Relaxed structures from a DFT study of the reaction Cu(hfac)(vtms)* → Cu(hfac)* + vtms* on Al-terminated θ-CuAl2(001) precovered with 5.5 CH3 per nm²

They can include metastable forms and reference structures, such as a clean host or a free molecule. Learned potentials proposed many of the starting structures, and made any amorphous part.

A slab (Al80C10Cu30H30), relaxed in rev-vdW-DF2 with the first 60 atoms held:
150
Lattice="13.5152 0 0 0 13.5152 0 0 0 27.5" pbc="T T F"
Al 2.275 0.068 6
Al 5.474 0.428 6
Al 13.447 2.275 6
Al 3.131 2.635 6
Al 7.681 2.771 6
Al 10.88 3.131 6
Al 5.338 4.978 6
Al 8.537 5.338 6
Al 13.087 5.474 6
Al 2.771 5.834 6
Al 10.744 7.681 6
Al 0.428 8.041 6
Al 4.978 8.177 6
Al 8.177 8.537 6
Al 2.635 10.384 6
Al 5.834 10.744 6
Al 10.384 10.88 6
Al 0.068 11.24 6
Al 8.041 13.087 6
Al 11.24 13.447 6
Cu 0 0 7.218
Cu 9.461 1.352 7.218
Cu 5.406 2.703 7.218
Cu 1.352 4.055 7.218
Cu 10.812 5.406 7.218
Cu 6.758 6.758 7.218
Cu 2.703 8.109 7.218
Cu 12.164 9.461 7.218
Cu 8.109 10.812 7.218
Cu 4.055 12.164 7.218
Al 3.987 0.924 8.435
Al 7.186 1.284 8.435
Al 11.736 1.419 8.435
Al 1.419 1.779 8.435
Al 9.393 3.627 8.435
Al 12.591 3.987 8.435
Al 3.627 4.122 8.435
Al 6.826 4.482 8.435
Al 1.284 6.33 8.435
Al 4.482 6.69 8.435
Al 9.033 6.826 8.435
Al 12.232 7.186 8.435
Al 6.69 9.033 8.435
Al 9.889 9.393 8.435
Al 0.924 9.529 8.435
Al 4.122 9.889 8.435
Al 12.096 11.736 8.435
Al 1.779 12.096 8.435
Al 6.33 12.232 8.435
Al 9.529 12.591 8.435
Cu 0 0 9.653
Cu 9.461 1.352 9.653
Cu 5.406 2.703 9.653
Cu 1.352 4.055 9.653
Cu 10.812 5.406 9.653
Cu 6.758 6.758 9.653
Cu 2.703 8.109 9.653
Cu 12.164 9.461 9.653
Cu 8.109 10.812 9.653
Cu 4.055 12.164 9.653
Al 4.973 8.258 10.744
Al 5.443 0.399 10.822
Al 3.103 2.519 10.838
Al 7.695 2.767 10.81
Al 10.945 3.089 10.761
Al 5.302 4.983 10.777
Al 8.541 5.304 10.785
Al 13.104 5.504 10.849
Al 2.726 5.84 10.819
Al 10.768 7.688 10.818
Al 0.403 8.007 10.838
Al 8.177 8.546 10.807
Al 10.395 10.984 10.844
Al 0.062 11.267 10.832
Al 8.03 13.079 10.78
Al 13.505 2.234 10.861
Al 2.658 10.4 10.871
Al 5.812 10.802 10.875
Al 2.255 0.01 11.037
Al 11.268 13.469 11.023
Cu 9.485 1.331 12.137
Cu 5.42 2.668 12.095
Cu 1.365 4.056 12.108
Cu 10.829 5.461 12.116
Cu 6.754 6.747 12.09
Cu 2.677 8.08 12.1
Cu 12.142 9.466 12.107
Cu 8.035 10.834 12.121
Cu 4.043 12.129 12.232
Cu 13.505 0.006 12.272
Al 7.144 1.061 12.937
Al 12.475 3.862 12.931
Al 1.001 9.674 12.92
Al 3.716 4.163 12.976
Al 4.528 6.707 13.035
Al 6.42 9.057 12.976
Al 9.786 9.373 12.984
Al 9.397 3.636 13.068
Al 6.896 4.451 13.064
Al 8.971 6.839 13.056
Al 4.452 0.776 13.447
Al 9.127 12.669 13.359
Al 11.589 1.334 13.544
Al 0.882 2.016 13.505
Al 1.818 6.142 13.451
Al 11.675 7.405 13.475
Al 12.6 11.516 13.498
Al 3.852 9.832 13.558
Al 6.215 11.922 13.566
Al 1.876 12.237 13.557
C 9.333 12.443 15.324
C 4.482 1.279 15.383
C 1.175 2.382 15.443
C 1.51 6.162 15.412
C 11.927 7.353 15.444
C 12.351 11.129 15.444
C 11.384 1.419 15.537
H 4.524 2.377 15.463
C 3.454 9.43 15.486
C 2.001 12.418 15.544
H 0.685 3.346 15.649
H 11.379 10.662 15.65
H 8.962 11.451 15.623
C 6.12 11.684 15.554
H 2.234 2.485 15.711
H 0.571 5.673 15.7
H 3.864 8.425 15.689
H 2.376 9.399 15.705
H 13.129 10.399 15.718
H 10.354 12.562 15.688
H 5.416 0.881 15.808
H 10.323 1.421 15.823
H 11.903 6.325 15.835
H 1.52 7.178 15.828
H 12.856 7.833 15.777
H 8.713 13.206 15.82
H 11.828 2.37 15.871
H 2.338 5.598 15.871
H 11.085 7.906 15.889
H 6.481 10.699 15.887
H 5.086 11.804 15.905
H 3.043 12.406 15.888
H 1.524 13.33 15.921
H 3.65 0.907 15.99
H 1.491 11.559 16.002
H 6.728 12.454 16.049
H 11.888 0.609 16.085
H 0.718 1.627 16.096
H 12.469 12.006 16.096
H 3.923 10.128 16.19
